Relaxed crystal structures

Rh3In (Pm-3m), relaxed in r2SCAN:
{"group": "Pm-3m", "cell": {"a": 3.922}, "sites": [["Rh", "3c", 0, 0.5, 0.5], ["In", "1a", 0, 0, 0]]}

Zr5Sb4 (P63/mcm), relaxed in revTPSS:
{"group": "P6_3/mcm", "cell": {"a": 8.778, "c": 5.92}, "sites": [["Zr", "4d", "1/3", "2/3", 0], ["Zr", "6g", 0.2813, 0, 0.25], ["Sb", "2b", 0, 0, 0], ["Sb", "6g", 0.6116, 0, 0.25]]}

Ru4Ir5 (R-3m), relaxed in r2SCAN:
{"group": "R-3m", "cell": {"a": 2.703, "c": 59.314}, "sites": [["Ir", "3a", 0, 0, 0], ["Ir", "6c", 0, 0, 0.2954], ["Ru", "6c", 0, 0, 0.4079], ["Ir", "6c", 0, 0, 0.1119], ["Ru", "6c", 0, 0, 0.1842]]}
